Relaxed structures from a DFT study of one Ta atom on free-standing monolayer 1T-SnS2 with two S vacancies, one in each face and as close as they can be

They can include metastable forms and reference structures, such as a clean host or a free molecule. Learned potentials proposed many of the starting structures, and made any amorphous part.

A slab (S30Sn16Ta, net moment 3 μB), relaxed in r2SCAN+rVV10:
47
Lattice="14.6204 0 0 -7.3102 12.6617 0 0 0 17" pbc="T T F"
Sn 13.725 0.761 6.489
S 6.355 5.461 7.001
S 8.201 8.797 6.976
S 2.669 5.722 7.225
S 10.083 5.657 7.201
S -2.77 8.92 7.192
S 4.528 8.921 7.167
S -4.661 12.087 7.231
S 4.521 2.497 7.267
S 8.239 2.45 7.285
S -0.968 5.697 7.334
S 0.889 8.927 7.262
S -0.914 12.037 7.282
S 2.925 11.941 7.515
S 12.056 2.409 7.616
S 0.672 2.492 7.6
Sn 6.363 7.605 8.187
Sn 8.212 4.612 8.633
Sn 9.97 7.877 8.567
Sn 8.033 11.028 8.597
Sn 6.363 1.475 8.732
Sn 4.525 4.627 8.659
Sn -0.962 7.889 8.73
Sn 2.739 7.868 8.672
Sn -2.828 11.005 8.69
Sn 2.732 1.483 8.839
Sn 0.927 4.815 8.836
Sn 11.816 4.802 8.846
Sn 0.891 10.983 8.802
Sn 10 1.438 8.905
Sn 4.642 10.858 9.186
Ta -0.947 1.71 9.478
S 8.082 6.841 9.944
S 4.652 6.823 9.997
S 6.378 3.627 10.131
S -4.719 9.929 10.076
S 4.581 0.406 10.227
S 2.763 3.73 10.231
S 9.991 3.744 10.229
S -2.875 6.909 10.187
S 0.926 6.882 10.22
S -1.02 9.98 10.19
S 8.106 0.415 10.288
S 2.574 9.807 10.337
S 0.839 0.55 10.384
S -0.92 3.849 10.426
S 11.916 0.641 10.511

A slab (S30Sn16Ta, net moment 3 μB), relaxed in r2SCAN+rVV10:
47
Lattice="14.6204 0 0 -7.3102 12.6617 0 0 0 17" pbc="T T F"
S 0.868 2.714 5.968
S 2.766 5.769 6.144
S 4.609 8.821 6.114
S 11.802 2.585 6.208
S 10.038 5.744 6.228
S -0.961 5.809 6.164
S 0.875 8.957 6.215
S 2.609 12.141 6.171
S 4.668 2.564 6.262
S 6.415 5.73 6.284
S 8.193 8.923 6.282
S 8.261 2.571 6.358
S -2.769 9.08 6.362
S -1.091 12.082 6.436
Sn 4.526 10.99 7.33
Sn -0.865 1.692 7.41
Sn 2.705 1.401 7.506
Sn 0.927 4.718 7.549
Sn 2.747 7.851 7.624
Sn 9.965 7.894 7.619
Sn 4.571 4.694 7.689
Sn 11.848 4.743 7.68
Sn -0.917 7.839 7.677
Sn 6.466 7.915 7.699
Sn 0.937 11.027 7.724
Sn 6.433 1.595 7.798
Sn 8.224 4.724 7.773
Sn 10.059 1.534 7.874
Sn -2.56 10.946 8.13
S 2.693 3.545 8.998
S -0.893 3.659 9.024
S 2.854 9.997 9.012
S 0.947 6.76 9.087
S 4.557 6.821 9.108
S -2.784 6.865 9.127
S -4.668 10.232 9.06
S 6.379 3.666 9.247
S 10.072 3.741 9.242
S 8.242 6.84 9.216
Ta 6.411 12.129 9.166
S 8.146 0.43 9.261
S -0.726 9.839 9.327
S 4.649 0.381 9.527
S 6.398 9.857 9.532
S 11.782 0.454 9.749
S 0.793 0.623 10.256
Sn -4.527 11.9 11.032

A slab (S30Sn16Ta, net moment 3 μB), relaxed in r2SCAN+rVV10:
47
Lattice="14.6204 0 0 -7.3102 12.6617 0 0 0 17" pbc="T T F"
S 0.914 2.809 5.689
S 4.44 8.811 5.79
S 2.795 5.755 5.975
S 4.834 2.602 6.085
S 11.755 2.652 6.08
S 2.579 12.174 6.066
S 6.579 5.761 6.158
S -1.005 5.893 6.18
S 0.751 8.944 6.189
S 8.309 2.588 6.348
S 10.105 5.989 6.5
S -1.081 11.979 6.495
S -3.048 9.166 6.791
Sn -0.811 1.567 7.061
Sn 4.436 10.924 7.106
Sn 2.793 1.41 7.186
S 7.729 10.39 7.248
Sn 0.97 4.659 7.383
Sn 2.747 7.824 7.435
Sn 4.631 4.695 7.513
Sn 6.422 7.971 7.459
Sn -2.684 4.66 7.679
Sn 0.934 11.031 7.691
Sn 6.443 1.538 7.786
Sn 10.152 1.503 7.772
Sn 8.289 4.724 7.777
Sn -0.842 7.821 7.814
Sn -4.389 7.82 8.42
Sn -2.538 10.976 8.477
S -0.767 3.459 8.826
S 2.765 3.497 8.779
Ta 6.574 11.758 8.797
S 4.593 6.846 8.925
S 2.882 9.933 8.881
S 1.071 6.682 9.005
S 8.301 0.443 9.2
S 10.146 3.646 9.211
S 6.39 3.714 9.16
S 11.898 0.483 9.321
S 8.174 6.875 9.302
S 4.635 0.563 9.356
S -2.477 6.618 9.418
S -0.581 9.84 9.435
S 0.959 0.402 9.682
S -4.166 9.792 10.03
S 6.331 10.19 10.449
Sn -6.078 11.148 11.311

A slab (S30Sn16Ta, net moment 3 μB), relaxed in r2SCAN+rVV10:
47
Lattice="14.6204 0 0 -7.3102 12.6617 0 0 0 17" pbc="T T F"
Sn 12.686 0.149 6.321
S 0.311 1.403 6.841
S 4.577 8.967 7.51
S -4.398 12.125 7.54
S 12.057 2.347 7.647
S 6.434 5.839 7.622
S 10.083 5.89 7.604
S -2.696 9.007 7.644
S 8.215 9.137 7.601
S 2.672 12.221 7.6
S 4.482 2.676 7.713
S 8.247 2.681 7.666
S 2.726 5.842 7.658
S -0.736 5.855 7.702
S 0.924 9.036 7.667
S -0.857 12.211 7.689
Ta -0.622 1.319 8.929
Sn 4.75 11.189 8.945
Sn 6.418 7.986 9.036
Sn 6.393 1.648 9.145
Sn 10.096 1.597 9.125
Sn -2.695 4.849 9.07
Sn 4.604 4.802 9.13
Sn 8.271 4.8 9.08
Sn -4.571 8.028 9.072
Sn -0.903 8.015 9.132
Sn 2.817 8.049 9.069
Sn -2.736 11.169 9.087
Sn -6.415 11.266 9.062
Sn 2.639 1.563 9.151
Sn 0.935 11.142 9.165
Sn 1.057 5.027 9.328
S -0.605 3.329 10.181
S 12.197 0.587 10.48
S 10.133 3.7 10.548
S 4.606 6.943 10.52
S 8.269 6.921 10.514
S 6.351 9.989 10.535
S -4.616 10.151 10.537
S 2.876 10.156 10.485
S 4.542 0.604 10.604
S 8.287 0.608 10.616
S 6.457 3.763 10.582
S -2.724 6.925 10.563
S -0.935 10.111 10.597
S 2.798 3.883 10.668
S 0.944 7.069 10.679

A slab (S30Sn16Ta, net moment 3 μB), relaxed in r2SCAN+rVV10:
47
Lattice="14.6204 0 0 -7.3102 12.6617 0 0 0 17" pbc="T T F"
S 1.174 2.732 6.154
S 11.527 2.627 6.978
S -4.701 12.247 7.246
Sn 12.939 0.642 7.307
S 10 5.905 7.431
S 8.114 2.662 7.534
S -0.739 5.841 7.479
S -2.798 9 7.485
S 2.713 11.966 7.547
S 0.905 8.901 7.615
S -0.959 12.274 7.577
S 2.824 5.766 7.705
S 6.394 5.902 7.679
S 4.522 8.98 7.736
S 8.094 9.174 7.694
Ta 1.056 1.29 7.764
S 4.629 2.74 7.838
Sn 11.91 4.656 8.601
Sn 10.014 1.551 8.792
Sn -2.838 11.162 8.94
Sn 8.308 4.779 9.03
Sn -0.991 7.921 8.975
Sn -4.584 7.974 8.979
Sn 0.791 11.079 9.013
Sn 1 4.823 9.119
Sn 6.48 1.64 9.166
Sn 2.683 7.875 9.168
Sn 6.421 7.968 9.178
Sn 4.718 4.844 9.266
Sn 8.089 11.219 9.258
S -0.237 2.743 9.409
Sn 4.314 10.89 9.391
Sn 3.019 1.873 9.582
S 12.191 0.578 9.862
S 10.263 3.575 10.293
S -2.748 6.744 10.319
S -1.024 10.027 10.441
S 8.354 0.553 10.483
S 8.324 6.897 10.53
S -4.627 10.099 10.496
S 6.58 3.754 10.646
S 0.796 6.835 10.579
S 4.7 0.547 10.719
S 4.59 6.945 10.658
S 2.495 9.929 10.711
S 6.276 9.987 10.724
S 2.885 3.96 10.846

A slab (S30Sn16Ta, net moment 3 μB), relaxed in r2SCAN+rVV10:
47
Lattice="14.6204 0 0 -7.3102 12.6617 0 0 0 17" pbc="T T F"
S -4.537 12.073 5.965
S -0.94 12.192 6.14
S 2.626 12.261 6.111
S 9.989 5.837 6.229
S -2.766 8.942 6.163
S 4.502 8.867 6.17
S 8.133 8.943 6.206
S 0.876 8.96 6.214
S 8.163 2.708 6.282
S 11.821 2.651 6.286
S 4.545 2.781 6.259
S -0.833 5.739 6.368
S 2.597 5.692 6.439
S 6.349 5.886 6.356
Sn 4.461 11.103 7.327
Sn -6.286 11.082 7.408
Sn 2.551 1.664 7.499
Sn -2.771 11.125 7.546
Sn 11.812 4.7 7.623
Sn 0.853 11.134 7.62
Sn 6.341 1.631 7.685
Sn 10.08 1.66 7.699
Sn 10.025 7.907 7.679
Sn -0.988 7.968 7.679
Sn 2.7 7.98 7.723
Sn 4.59 4.792 7.797
Sn 8.196 4.778 7.772
Sn 6.351 7.961 7.871
Sn 0.883 4.997 8.141
S 4.404 0.582 8.991
S -4.595 10.077 9.021
S 2.765 10.156 9.01
S 8.176 0.555 9.105
S -0.791 3.536 9.076
S -2.765 6.837 9.128
S -0.992 10.124 9.085
S 6.356 3.709 9.245
S 10.036 3.735 9.217
S 8.267 6.871 9.24
Ta 6.389 12.16 9.165
S 4.44 6.859 9.259
S 0.842 7.141 9.331
S 11.729 0.629 9.531
S 2.646 3.856 9.53
S 6.276 9.985 9.746
S 0.931 0.393 10.241
Sn 0.727 2.805 11.035

A slab (S30Sn16Ta, net moment 3 μB), relaxed in r2SCAN+rVV10:
47
Lattice="14.6204 0 0 -7.3102 12.6617 0 0 0 17" pbc="T T F"
S -4.433 12.043 5.663
S 4.724 2.899 6.006
S -0.92 12.213 5.996
S 2.549 12.241 5.958
S -2.707 8.849 6.148
S 4.532 8.92 6.115
S 8.149 8.861 6.089
S 8.324 2.77 6.163
S 0.836 8.891 6.207
S 6.392 5.927 6.324
S 10.131 5.773 6.415
S 2.576 5.798 6.467
S -0.754 5.574 6.687
Sn -6.407 11.202 7.034
Sn 2.638 1.742 7.057
Sn 4.34 11.093 7.238
Sn -2.818 11.154 7.366
S 12.422 1.632 7.538
Sn 6.34 1.671 7.493
Sn 0.796 11.103 7.497
Sn 9.946 1.616 7.63
Sn 4.549 4.836 7.741
Sn -4.6 7.975 7.662
Sn 2.714 7.977 7.718
Sn 8.217 4.852 7.769
Sn -0.974 7.966 7.782
Sn 6.388 8.05 7.772
Sn -2.709 4.748 8.257
Sn 0.93 5.008 8.463
S 4.375 0.663 8.73
S -4.735 10.266 8.79
S 8.184 0.532 9.011
S -1.047 10.205 9.01
S 2.703 10.201 8.961
Ta 6.072 12.48 8.979
S 6.38 3.686 9.118
S 4.558 7.006 9.202
S 8.216 6.989 9.221
S 9.865 3.562 9.322
S 2.807 3.74 9.297
S -2.823 7.095 9.32
S 0.935 7.263 9.437
S 6.373 10.126 9.383
S 0.821 0.737 9.453
S -0.842 4.181 10.056
S 12.26 0.41 10.844
Sn -0.326 1.978 11.337

A slab (S30Sn16Ta, net moment 3 μB), relaxed in r2SCAN+rVV10:
47
Lattice="14.6204 0 0 -7.3102 12.6617 0 0 0 17" pbc="T T F"
S 8.017 2.717 6.321
S 2.54 12.18 6.333
S 2.629 5.789 6.386
S 9.976 5.822 6.439
S 6.321 5.864 6.403
S 0.813 8.951 6.419
S 4.505 9.03 6.397
S 0.693 2.392 6.521
S 4.377 2.587 6.513
S -0.971 5.737 6.455
S -2.829 8.961 6.488
S 8.128 9.072 6.465
S -1.016 12.144 6.479
S -4.527 12.155 6.464
S 12.03 2.19 6.823
Sn 9.728 1.599 7.673
Sn 4.492 4.761 7.834
Sn 6.231 1.585 7.93
Sn 0.868 4.719 7.879
Sn 8.12 4.789 7.868
Sn 11.758 4.759 7.933
Sn -0.993 7.9 7.921
Sn 2.676 7.949 7.856
Sn 6.305 7.953 7.913
Sn 9.943 7.973 7.931
Sn 0.839 11.076 7.87
Sn 4.627 11.156 7.852
Sn 8.059 11.187 7.94
Sn -2.825 11.097 7.964
Ta 13.779 1.198 8.076
Sn 2.546 1.48 8.051
S 8.188 0.56 9.342
S 9.907 3.565 9.3
S 6.322 3.717 9.333
S 4.463 6.847 9.312
S 0.854 6.862 9.337
S 2.741 10.117 9.289
S -0.761 3.393 9.354
S 2.69 3.795 9.401
S 8.157 6.837 9.358
S -2.843 6.876 9.398
S -0.974 10.01 9.379
S -4.721 10.117 9.4
S 4.556 0.521 9.489
S 6.307 9.87 9.462
S 13.241 0.427 10.163
Sn 0.829 1.748 10.679

A slab (S30Sn16Ta, net moment 3 μB), relaxed in r2SCAN+rVV10:
47
Lattice="14.6204 0 0 -7.3102 12.6617 0 0 0 17" pbc="T T F"
S -4.373 12.017 5.797
S 4.682 2.858 6.234
S -2.684 8.859 6.206
S 4.519 8.901 6.169
S 8.173 8.879 6.166
S -0.87 12.234 6.219
S 0.885 8.996 6.294
S 2.594 12.508 6.349
S 10.048 5.746 6.435
S 8.298 2.714 6.522
S 2.603 5.796 6.513
S 6.366 5.93 6.454
S -0.741 5.628 6.62
S 13.648 1.518 7.018
Sn -6.23 11.115 7.201
Sn 2.604 1.698 7.328
Sn 4.454 11.087 7.326
Sn -2.762 11.127 7.509
Sn -4.57 7.925 7.71
Sn 0.827 11.128 7.73
Sn 6.275 1.674 7.776
Sn -0.945 7.957 7.802
Sn 2.732 7.998 7.774
Sn 4.535 4.852 7.881
Sn 8.167 4.852 7.914
Sn 6.388 8.09 7.894
Sn -2.708 4.728 8.097
Sn 9.823 1.583 8.225
Sn 0.938 4.992 8.392
Ta 6.42 12.634 8.615
S -4.636 10.163 8.94
S 4.338 0.58 8.966
S -1.026 10.123 9.147
S 2.791 10.208 9.057
S 6.324 3.737 9.334
S -2.803 6.984 9.294
S 4.535 7.02 9.298
S 8.237 6.985 9.303
S 7.965 0.485 9.382
S 2.772 3.771 9.395
S 0.927 7.217 9.448
S 6.413 10.128 9.386
S 9.931 3.699 9.546
S 11.678 0.539 9.771
S -0.906 4.228 9.954
S 0.624 0.63 10.229
Sn 13.357 2.025 11.203

A slab (S30Sn16Ta, net moment 3 μB), relaxed in r2SCAN+rVV10:
47
Lattice="14.6204 0 0 -7.3102 12.6617 0 0 0 17" pbc="T T F"
S 6.556 11.579 5.668
S -4.72 12.004 7.314
S 4.924 3.023 7.473
Ta 7.545 11.742 7.579
S -0.912 12.263 7.664
S -2.876 9.045 7.803
S 0.879 9.087 7.756
S 2.795 12.423 7.825
S 8.402 2.759 7.868
S -0.813 5.906 7.871
S 2.612 5.9 7.856
S 6.403 6.038 7.935
S 9.933 6.051 7.867
S 4.568 8.913 7.851
S -0.254 1.306 8.227
S 8.012 9.345 8.21
Sn 2.682 1.85 8.323
Sn 6.339 1.729 9.093
Sn -2.831 11.233 9.093
Sn 4.781 11.269 9.087
Sn 4.52 4.853 9.22
Sn -0.964 8.098 9.243
Sn 0.93 11.21 9.157
Sn -2.765 4.863 9.293
Sn 8.183 4.87 9.329
Sn 2.738 8.091 9.281
Sn -4.605 8.02 9.44
Sn 9.91 1.625 9.577
Sn 0.903 5.104 9.58
Sn 6.264 8 9.575
S 4.232 0.764 10.253
Sn 8.06 11.061 10.382
S 2.636 3.672 10.548
S -0.979 10.241 10.607
S 2.825 10.262 10.593
S 8.004 0.588 10.748
S 6.305 3.728 10.693
Sn -0.362 1.472 10.786
S 9.983 3.794 10.845
S 4.406 6.838 10.836
S -2.721 6.937 10.752
S 0.883 7.214 10.846
S 11.823 0.668 10.866
S -0.892 3.978 10.922
S 8.229 6.927 10.878
S -4.34 10.057 10.962
S 6.174 9.815 11.332

A slab (S30Sn16Ta, net moment 3 μB), relaxed in r2SCAN+rVV10:
47
Lattice="14.6204 0 0 -7.3102 12.6617 0 0 0 17" pbc="T T F"
S 6.767 11.442 5.607
Ta 7.558 11.712 7.595
S -4.687 12.079 7.561
S 2.784 12.19 7.686
S 4.663 2.935 7.772
S 8.235 2.863 7.836
S -0.941 12.26 7.775
S 4.548 8.807 7.918
S 0.823 9.009 7.905
S -2.872 9.054 8.031
S -0.46 1.223 8.129
S 2.53 5.823 8.095
S 6.382 5.977 8.07
S 10.104 6.007 8.126
S -0.965 5.821 8.232
S 8.033 9.285 8.274
Sn 2.629 1.795 8.925
Sn 4.772 11.218 9.048
Sn 6.41 1.734 9.214
Sn 10.173 1.66 9.233
Sn 0.971 11.236 9.204
Sn -2.81 11.28 9.28
Sn 8.203 4.845 9.437
Sn 2.721 8.067 9.41
Sn 4.513 4.829 9.465
Sn -0.955 8.161 9.496
Sn -4.634 8.101 9.628
Sn 6.258 7.974 9.653
Sn -2.784 5.108 9.817
Sn 0.901 5.089 9.891
Sn 7.996 11.052 10.406
S 8.281 0.689 10.647
S 4.42 0.751 10.574
S 2.841 10.25 10.641
Sn -0.378 1.333 10.678
S -0.919 10.335 10.771
S 11.877 0.498 10.878
S 6.372 3.721 10.855
S 10.069 3.806 10.915
S 2.695 3.803 10.973
S 4.421 6.862 10.979
S 8.218 6.92 10.986
S -0.954 3.89 11.082
S -2.746 7.171 11.132
S 0.875 7.241 11.073
S -4.41 10.161 11.127
S 6.169 9.789 11.393
